Relaxed surfaces of Sm2V2O7 (Fd-3m)

Miller indices refer to the conventional cell with roughly a = 10.2 Å. A slab's termination, or an adsorbate's site, needn't be the most stable one. Unless it was free, the lattice is the bulk crystal's, which may come from another functional.

A (211) slab (56 O, 16 Sm and 16 V atoms, net moment 16 μB), relaxed in r2SCAN+U with the first 28 atoms held:
88
Lattice="7.1734 0 0 0 17.5712 0 0 0 23.7431" pbc="T T F"
O 3.117 9.064 6.45
O 0.493 9.816 6.544
Sm 3.815 3.224 6.643
O 5.014 1.224 6.806
O 3.35 5.464 6.81
V 6.922 11.301 6.797
O 0.424 5.365 6.864
O 5.326 10.942 7.132
O 5.369 15.516 7.155
O 2.077 2.226 7.293
O 1.777 15.437 7.379
Sm 5.187 8.494 7.482
V 1.924 8.794 7.614
V 5.307 17.229 7.59
Sm 1.82 0.06 7.748
O 5.451 6.306 8.11
O 0.419 7.709 8.142
O 0.227 12.315 8.145
V 0.033 5.856 8.333
O 3.07 12.222 8.418
V 3.548 5.818 8.469
O 3.27 7.766 8.535
Sm 3.447 14.562 8.581
Sm 0.042 14.776 8.593
O 6.867 17.2 8.562
O 3.904 3.847 8.737
O 3.851 17.072 8.654
O 6.617 3.863 8.768
O 1.721 5.424 9.207
O 1.825 9.752 9.201
Sm 1.54 3.011 9.419
O 5.383 9.425 9.46
V 1.899 11.647 9.599
Sm 5.234 11.719 9.657
O 5.365 13.949 9.684
O 1.764 0.569 9.938
V 5.353 3.084 9.862
O 1.687 13.644 9.889
O 4.03 1.887 10.494
O 6.865 6.477 10.477
V 3.558 0.005 10.628
V 7.136 0.063 10.635
O 6.79 2.016 10.566
Sm 0.076 8.914 10.58
O 0.288 11.387 10.624
O 3.925 6.26 10.693
O 3.228 15.603 10.711
Sm 3.655 8.745 10.762
O 3.265 11.157 10.778
O 0.482 15.763 10.776
O 5.352 17.052 11.332
O 5.245 3.996 11.379
V 1.779 14.582 11.395
O 1.752 3.67 11.573
Sm 1.664 5.896 11.62
V 5.545 5.987 11.673
Sm 5.148 14.606 11.846
O 1.794 8.199 11.9
O 5.443 7.868 12.136
O 5.242 12.243 12.106
O 0.303 13.769 12.401
O 3.023 13.736 12.476
O 0.241 0.489 12.631
O 3.229 0.36 12.693
Sm 3.557 2.856 12.672
O 6.82 9.928 12.669
V 7.093 11.835 12.742
Sm 7.072 2.989 12.757
O 6.769 5.347 12.805
V 3.555 11.834 13.001
O 3.981 9.974 13.145
O 1.812 11.366 13.069
O 3.673 5.203 13.315
Sm 5.364 17.541 13.532
V 1.701 0.376 13.701
V 5.475 8.918 13.687
O 5.325 2.151 13.864
Sm 1.566 9.188 13.866
O 5.727 15.375 14.008
O 1.734 2.116 14.087
O 1.63 6.77 14.276
O 6.904 12.214 14.379
V 3.229 6.362 14.519
O 3.872 12.255 14.505
Sm 0.381 14.429 14.495
O 1.473 16.467 14.609
O 4.056 7.841 14.658
O 6.648 8.765 14.881
